Relaxed structures from a DFT study of these cases:
- the reaction EtOH → C2H5O* + H* (by C-H scission; EtOH = ethanol) on bare W(110)
- the reaction EtOH → OEt* + H* (by O-H scission; EtOH = ethanol) on bare W(110)
- ethanol adsorbed on bare W(110)

They can include metastable forms and reference structures, such as a clean host or a free molecule. Learned potentials proposed many of the starting structures, and made any amorphous part.

A slab (C2H6OW64), relaxed in r2SCAN+rVV10 with the first 32 atoms held:
73
Lattice="10.9511 0 0 -3.6504 10.3248 0 0 0 25" pbc="T T F"
W 0.913 1.291 6
W 3.65 1.291 6
W 6.388 1.291 6
W 9.126 1.291 6
W 0 3.872 6
W 2.738 3.872 6
W 5.476 3.872 6
W 8.213 3.872 6
W -0.913 6.453 6
W 1.825 6.453 6
W 4.563 6.453 6
W 7.301 6.453 6
W -1.825 9.034 6
W 0.913 9.034 6
W 3.65 9.034 6
W 6.388 9.034 6
W 0 0 8.235
W 2.738 0 8.235
W 5.476 0 8.235
W 8.213 0 8.235
W -0.913 2.581 8.235
W 1.825 2.581 8.235
W 4.563 2.581 8.235
W 7.301 2.581 8.235
W -1.825 5.162 8.235
W 0.913 5.162 8.235
W 3.65 5.162 8.235
W 6.388 5.162 8.235
W -2.738 7.744 8.235
W 0 7.744 8.235
W 2.738 7.744 8.235
W 5.476 7.744 8.235
W 0.912 1.29 10.478
W 3.65 1.289 10.476
W 6.389 1.291 10.474
W 9.126 1.291 10.48
W 0 3.871 10.478
W 2.739 3.873 10.48
W 5.463 3.881 10.483
W 8.214 3.87 10.474
W 1.838 6.444 10.484
W -0.911 6.453 10.475
W 4.562 6.453 10.476
W 7.303 6.453 10.476
W -1.825 9.033 10.48
W 0.911 9.033 10.474
W 3.65 9.036 10.476
W 6.388 9.034 10.479
W 5.475 0 12.642
W 8.212 0.007 12.645
W 1.816 2.562 12.634
W 4.555 2.561 12.622
W 7.295 2.584 12.641
W 10.035 2.578 12.646
W -1.823 5.161 12.64
W 0.898 5.151 12.625
W 6.402 5.172 12.621
W -2.734 7.744 12.645
W 0.005 7.741 12.642
W 2.745 7.761 12.622
W 5.486 7.759 12.631
W -0.912 10.319 12.647
W 0 0 12.65
W 3.653 5.169 12.76
O 3.565 5.117 14.952
H 3.33 4.23 15.258
H 6.251 5.221 15.514
H 4.384 6.866 15.554
C 4.252 5.875 15.99
C 5.565 5.243 16.366
H 5.431 4.22 16.724
H 3.565 5.948 16.837
H 6.035 5.826 17.16

A slab (C2H6OW64), relaxed in r2SCAN+rVV10 with the first 32 atoms held:
73
Lattice="10.9511 0 0 -3.6504 10.3248 0 0 0 25" pbc="T T F"
W 0.913 1.291 6
W 3.65 1.291 6
W 6.388 1.291 6
W 9.126 1.291 6
W 0 3.872 6
W 2.738 3.872 6
W 5.476 3.872 6
W 8.213 3.872 6
W -0.913 6.453 6
W 1.825 6.453 6
W 4.563 6.453 6
W 7.301 6.453 6
W -1.825 9.034 6
W 0.913 9.034 6
W 3.65 9.034 6
W 6.388 9.034 6
W 0 0 8.235
W 2.738 0 8.235
W 5.476 0 8.235
W 8.213 0 8.235
W -0.913 2.581 8.235
W 1.825 2.581 8.235
W 4.563 2.581 8.235
W 7.301 2.581 8.235
W -1.825 5.162 8.235
W 0.913 5.162 8.235
W 3.65 5.162 8.235
W 6.388 5.162 8.235
W -2.738 7.744 8.235
W 0 7.744 8.235
W 2.738 7.744 8.235
W 5.476 7.744 8.235
W 0.912 1.29 10.478
W 3.65 1.29 10.478
W 6.388 1.292 10.475
W 9.125 1.29 10.48
W -0.002 3.87 10.476
W 2.739 3.873 10.479
W 5.463 3.88 10.483
W 8.213 3.871 10.475
W 1.838 6.444 10.483
W -0.912 6.453 10.474
W 4.564 6.453 10.475
W 7.302 6.453 10.476
W -1.824 9.033 10.481
W 0.912 9.034 10.474
W 3.65 9.036 10.475
W 6.388 9.034 10.478
W 0.001 0.001 12.649
W 5.475 0.001 12.641
W 8.214 0.005 12.643
W 1.812 2.566 12.635
W 4.556 2.564 12.627
W 7.296 2.585 12.642
W 10.034 2.58 12.646
W 0.894 5.147 12.621
W 6.399 5.173 12.624
W 9.125 5.161 12.641
W -2.733 7.745 12.645
W 0.004 7.739 12.642
W 2.742 7.759 12.621
W 5.486 7.757 12.631
W -0.914 10.32 12.646
W 3.655 5.166 12.754
O 3.578 5.088 14.961
H 2.837 4.497 15.167
H 2.798 6.906 15.603
H 4.558 6.694 15.713
C 3.597 6.211 15.89
C 3.443 5.714 17.303
H 2.48 5.215 17.441
H 4.242 5.02 17.563
H 3.478 6.559 17.992

A slab (C2H6OW64), relaxed in r2SCAN+rVV10 with the first 32 atoms held:
73
Lattice="10.9511 0 0 -3.6504 10.3248 0 0 0 25" pbc="T T F"
W 0.913 1.291 6
W 3.65 1.291 6
W 6.388 1.291 6
W 9.126 1.291 6
W 0 3.872 6
W 2.738 3.872 6
W 5.476 3.872 6
W 8.213 3.872 6
W -0.913 6.453 6
W 1.825 6.453 6
W 4.563 6.453 6
W 7.301 6.453 6
W -1.825 9.034 6
W 0.913 9.034 6
W 3.65 9.034 6
W 6.388 9.034 6
W 0 0 8.235
W 2.738 0 8.235
W 5.476 0 8.235
W 8.213 0 8.235
W -0.913 2.581 8.235
W 1.825 2.581 8.235
W 4.563 2.581 8.235
W 7.301 2.581 8.235
W -1.825 5.162 8.235
W 0.913 5.162 8.235
W 3.65 5.162 8.235
W 6.388 5.162 8.235
W -2.738 7.744 8.235
W 0 7.744 8.235
W 2.738 7.744 8.235
W 5.476 7.744 8.235
W 0.912 1.29 10.478
W 3.651 1.29 10.481
W 6.387 1.29 10.475
W 9.125 1.293 10.475
W -0.001 3.871 10.48
W 2.737 3.871 10.478
W 5.475 3.871 10.478
W 8.213 3.873 10.475
W -0.913 6.452 10.474
W 1.824 6.452 10.476
W 4.565 6.454 10.48
W 7.289 6.461 10.484
W -1.823 9.034 10.475
W 0.914 9.035 10.474
W 3.663 9.025 10.483
W 6.388 9.034 10.476
W 0.009 0.013 12.63
W 2.745 0.003 12.642
W 8.219 0.016 12.621
W -0.913 2.586 12.644
W 1.827 2.582 12.649
W 4.562 2.576 12.646
W 7.3 2.581 12.642
W 3.637 5.147 12.635
W 6.381 5.145 12.628
W 0.908 5.16 12.646
W 9.122 5.164 12.642
W 0 7.744 12.641
W 2.718 7.729 12.621
W -2.728 7.753 12.623
W 1.83 10.32 12.646
W 5.482 7.747 12.754
O 5.371 7.658 14.973
H 4.616 7.07 15.124
H 7.373 9.357 15.452
H 4.87 9.618 15.451
C 5.364 8.765 15.931
C 6.777 9.082 16.328
H 7.252 8.227 16.81
H 4.762 8.443 16.782
H 6.782 9.929 17.016

A slab (C2H6OW64), relaxed in r2SCAN+rVV10 with the first 32 atoms held:
73
Lattice="10.9511 0 0 -3.6504 10.3248 0 0 0 25" pbc="T T F"
W 0.913 1.291 6
W 3.65 1.291 6
W 6.388 1.291 6
W 9.126 1.291 6
W 0 3.872 6
W 2.738 3.872 6
W 5.476 3.872 6
W 8.213 3.872 6
W -0.913 6.453 6
W 1.825 6.453 6
W 4.563 6.453 6
W 7.301 6.453 6
W -1.825 9.034 6
W 0.913 9.034 6
W 3.65 9.034 6
W 6.388 9.034 6
W 0 0 8.235
W 2.738 0 8.235
W 5.476 0 8.235
W 8.213 0 8.235
W -0.913 2.581 8.235
W 1.825 2.581 8.235
W 4.563 2.581 8.235
W 7.301 2.581 8.235
W -1.825 5.162 8.235
W 0.913 5.162 8.235
W 3.65 5.162 8.235
W 6.388 5.162 8.235
W -2.738 7.744 8.235
W 0 7.744 8.235
W 2.738 7.744 8.235
W 5.476 7.744 8.235
W 0.9 1.299 10.484
W 3.65 1.289 10.475
W 6.387 1.289 10.476
W 9.127 1.291 10.479
W 0.001 3.872 10.475
W 2.739 3.872 10.476
W 5.476 3.873 10.475
W 8.226 3.863 10.483
W -0.913 6.456 10.474
W 1.825 6.453 10.478
W 4.564 6.452 10.48
W 7.3 6.452 10.475
W -1.825 9.036 10.475
W 0.912 9.034 10.48
W 3.65 9.033 10.478
W 6.388 9.033 10.478
W 2.734 0.004 12.642
W 1.837 2.593 12.623
W 4.563 2.581 12.642
W 7.282 2.567 12.621
W -1.82 5.178 12.62
W 0.923 5.176 12.631
W 3.656 5.164 12.645
W 6.393 5.157 12.645
W 0 7.749 12.643
W 2.738 7.745 12.65
W 5.474 7.738 12.645
W 8.212 7.743 12.641
W 1.821 10.323 12.646
W 4.55 10.31 12.635
W 7.294 10.307 12.627
W -0.907 2.585 12.754
O 9.975 2.501 14.96
H 9.226 1.923 15.173
H 9.23 4.317 15.645
H 0.039 4.095 15.688
C -0.917 3.616 15.897
C -1.018 3.106 17.31
H -0.213 2.404 17.529
H 8.974 2.614 17.486
H -0.945 3.945 18.004

A slab (C2H6OW64), relaxed in r2SCAN+rVV10 with the first 32 atoms held:
73
Lattice="10.9511 0 0 -3.6504 10.3248 0 0 0 25" pbc="T T F"
W 0.913 1.291 6
W 3.65 1.291 6
W 6.388 1.291 6
W 9.126 1.291 6
W 0 3.872 6
W 2.738 3.872 6
W 5.476 3.872 6
W 8.213 3.872 6
W -0.913 6.453 6
W 1.825 6.453 6
W 4.563 6.453 6
W 7.301 6.453 6
W -1.825 9.034 6
W 0.913 9.034 6
W 3.65 9.034 6
W 6.388 9.034 6
W 0 0 8.235
W 2.738 0 8.235
W 5.476 0 8.235
W 8.213 0 8.235
W -0.913 2.581 8.235
W 1.825 2.581 8.235
W 4.563 2.581 8.235
W 7.301 2.581 8.235
W -1.825 5.162 8.235
W 0.913 5.162 8.235
W 3.65 5.162 8.235
W 6.388 5.162 8.235
W -2.738 7.744 8.235
W 0 7.744 8.235
W 2.738 7.744 8.235
W 5.476 7.744 8.235
W 0.912 1.29 10.478
W 3.65 1.289 10.476
W 6.389 1.292 10.475
W 9.125 1.291 10.48
W -0.001 3.871 10.478
W 2.738 3.873 10.48
W 5.463 3.881 10.483
W 8.213 3.871 10.475
W 1.837 6.444 10.484
W -0.911 6.453 10.475
W 4.563 6.454 10.476
W 7.303 6.454 10.474
W -1.825 9.033 10.48
W 0.912 9.033 10.474
W 3.65 9.036 10.476
W 6.388 9.034 10.478
W 0.001 0.001 12.65
W 5.475 0 12.642
W 8.213 0.006 12.645
W 1.815 2.563 12.635
W 4.556 2.56 12.622
W 7.295 2.585 12.645
W 10.034 2.578 12.646
W -1.825 5.162 12.642
W 0.898 5.151 12.627
W 6.401 5.172 12.62
W -2.733 7.745 12.643
W 0.005 7.741 12.642
W 2.745 7.759 12.623
W 5.485 7.758 12.631
W -0.912 10.32 12.646
W 3.652 5.168 12.755
O 3.589 5.082 14.959
H 3.312 4.18 15.182
H 5.536 5.032 15.687
H 4.72 6.608 15.66
C 4.596 5.552 15.903
C 4.122 5.331 17.315
H 3.987 4.268 17.527
H 3.18 5.85 17.496
H 4.869 5.715 18.012

A slab (C2H6OW64), relaxed in r2SCAN+rVV10 with the first 32 atoms held:
73
Lattice="10.9511 0 0 -3.6504 10.3248 0 0 0 25" pbc="T T F"
W 0.913 1.291 6
W 3.65 1.291 6
W 6.388 1.291 6
W 9.126 1.291 6
W 0 3.872 6
W 2.738 3.872 6
W 5.476 3.872 6
W 8.213 3.872 6
W -0.913 6.453 6
W 1.825 6.453 6
W 4.563 6.453 6
W 7.301 6.453 6
W -1.825 9.034 6
W 0.913 9.034 6
W 3.65 9.034 6
W 6.388 9.034 6
W 0 0 8.235
W 2.738 0 8.235
W 5.476 0 8.235
W 8.213 0 8.235
W -0.913 2.581 8.235
W 1.825 2.581 8.235
W 4.563 2.581 8.235
W 7.301 2.581 8.235
W -1.825 5.162 8.235
W 0.913 5.162 8.235
W 3.65 5.162 8.235
W 6.388 5.162 8.235
W -2.738 7.744 8.235
W 0 7.744 8.235
W 2.738 7.744 8.235
W 5.476 7.744 8.235
W 0.913 1.291 10.475
W 3.653 1.29 10.476
W 6.389 1.291 10.475
W 9.138 1.283 10.484
W -0.001 3.874 10.474
W 2.738 3.871 10.478
W 5.476 3.87 10.48
W 8.213 3.87 10.475
W -0.912 6.454 10.473
W 1.824 6.452 10.48
W 4.563 6.453 10.479
W 7.3 6.451 10.475
W -1.836 9.044 10.483
W 0.911 9.033 10.476
W 3.649 9.034 10.477
W 6.39 9.036 10.48
W 2.746 0.006 12.627
W 5.474 0 12.643
W -0.906 2.594 12.629
W 1.836 2.592 12.625
W 4.567 2.584 12.643
W 7.301 2.579 12.642
W -1.825 5.162 12.638
W 0.914 5.169 12.639
W 3.653 5.166 12.649
W 6.389 5.159 12.646
W -0.005 7.744 12.642
W 2.735 7.744 12.646
W 5.468 7.729 12.637
W 8.205 7.722 12.622
W 4.543 10.314 12.624
W 10.946 0.002 12.751
O 7.258 10.184 15.006
H 7.088 9.228 15.058
H -0.607 2.544 15.212
H 8.996 0.482 15.56
C 10.021 0.536 15.948
C -0.478 1.954 16.129
H 0.574 2.002 16.412
H 9.869 2.433 16.902
H 6.431 10.302 16.885

A slab (C2H6OW64), relaxed in r2SCAN+rVV10 with the first 32 atoms held:
73
Lattice="10.9511 0 0 -3.6504 10.3248 0 0 0 25" pbc="T T F"
W 0.913 1.291 6
W 3.65 1.291 6
W 6.388 1.291 6
W 9.126 1.291 6
W 0 3.872 6
W 2.738 3.872 6
W 5.476 3.872 6
W 8.213 3.872 6
W -0.913 6.453 6
W 1.825 6.453 6
W 4.563 6.453 6
W 7.301 6.453 6
W -1.825 9.034 6
W 0.913 9.034 6
W 3.65 9.034 6
W 6.388 9.034 6
W 0 0 8.235
W 2.738 0 8.235
W 5.476 0 8.235
W 8.213 0 8.235
W -0.913 2.581 8.235
W 1.825 2.581 8.235
W 4.563 2.581 8.235
W 7.301 2.581 8.235
W -1.825 5.162 8.235
W 0.913 5.162 8.235
W 3.65 5.162 8.235
W 6.388 5.162 8.235
W -2.738 7.744 8.235
W 0 7.744 8.235
W 2.738 7.744 8.235
W 5.476 7.744 8.235
W 0.91 1.294 10.483
W 3.653 1.291 10.474
W 6.388 1.29 10.477
W 9.123 1.291 10.479
W -0.011 3.874 10.469
W 2.732 3.877 10.487
W 5.478 3.871 10.47
W 8.211 3.873 10.477
W -0.913 6.45 10.48
W 1.823 6.453 10.496
W 4.557 6.453 10.489
W 7.298 6.452 10.474
W -1.824 9.035 10.476
W 0.917 9.035 10.478
W 3.648 9.045 10.47
W 6.383 9.037 10.478
W 8.205 0.003 12.643
W 1.809 2.586 12.648
W 4.558 2.579 12.634
W 7.293 2.587 12.639
W 10.019 2.615 12.635
W -1.811 5.181 12.647
W 6.375 5.174 12.643
W 8.21 7.744 12.644
W -0.065 7.79 12.639
W 5.484 7.759 12.629
W 1.819 10.298 12.644
W 10.923 0.014 12.66
W 3.701 5.116 12.654
W 0.88 5.169 12.688
W 2.717 7.762 12.677
W -0.904 10.322 12.653
H 1.449 0.895 13.738
O 2.407 6.051 14.041
C 2.44 6.132 15.503
H 2.984 4.074 15.83
H 1.235 4.378 15.826
H 3.421 6.543 15.757
H 1.663 6.851 15.775
C 2.207 4.782 16.123
H 2.219 4.883 17.21

A slab (C2H6OW64), relaxed in r2SCAN+rVV10 with the first 32 atoms held:
73
Lattice="10.9511 0 0 -3.6504 10.3248 0 0 0 25" pbc="T T F"
W 0.913 1.291 6
W 3.65 1.291 6
W 6.388 1.291 6
W 9.126 1.291 6
W 0 3.872 6
W 2.738 3.872 6
W 5.476 3.872 6
W 8.213 3.872 6
W -0.913 6.453 6
W 1.825 6.453 6
W 4.563 6.453 6
W 7.301 6.453 6
W -1.825 9.034 6
W 0.913 9.034 6
W 3.65 9.034 6
W 6.388 9.034 6
W 0 0 8.235
W 2.738 0 8.235
W 5.476 0 8.235
W 8.213 0 8.235
W -0.913 2.581 8.235
W 1.825 2.581 8.235
W 4.563 2.581 8.235
W 7.301 2.581 8.235
W -1.825 5.162 8.235
W 0.913 5.162 8.235
W 3.65 5.162 8.235
W 6.388 5.162 8.235
W -2.738 7.744 8.235
W 0 7.744 8.235
W 2.738 7.744 8.235
W 5.476 7.744 8.235
W 0.909 1.292 10.479
W 3.639 1.286 10.476
W 6.383 1.296 10.487
W 9.121 1.3 10.478
W 0 3.869 10.473
W 2.74 3.86 10.483
W 5.483 3.869 10.49
W 8.206 3.879 10.483
W 4.572 6.446 10.474
W -0.908 6.454 10.477
W 1.824 6.451 10.473
W 7.304 6.462 10.472
W -1.824 9.031 10.48
W 0.915 9.03 10.478
W 3.655 9.032 10.464
W 6.39 9.037 10.475
W 10.943 0.01 12.635
W 10.028 2.586 12.643
W -1.807 5.171 12.618
W 0.913 5.158 12.642
W 3.633 5.165 12.618
W 0.005 7.744 12.65
W 2.747 7.727 12.643
W -2.72 7.758 12.633
W 5.475 7.752 12.627
W 1.841 10.264 12.611
W 4.562 10.304 12.636
W 7.284 2.529 12.69
W 1.828 2.592 12.658
W 4.599 2.594 12.735
W 6.375 5.191 12.704
W -0.9 10.319 12.657
H 3.082 1.678 13.773
H 6.967 2.249 14.741
C 5.882 2.584 14.663
O 6.36 4.993 14.909
H 5.406 1.746 15.189
H 7.285 5.063 15.183
C 5.745 3.824 15.529
H 4.697 4.09 15.671
H 6.219 3.71 16.509
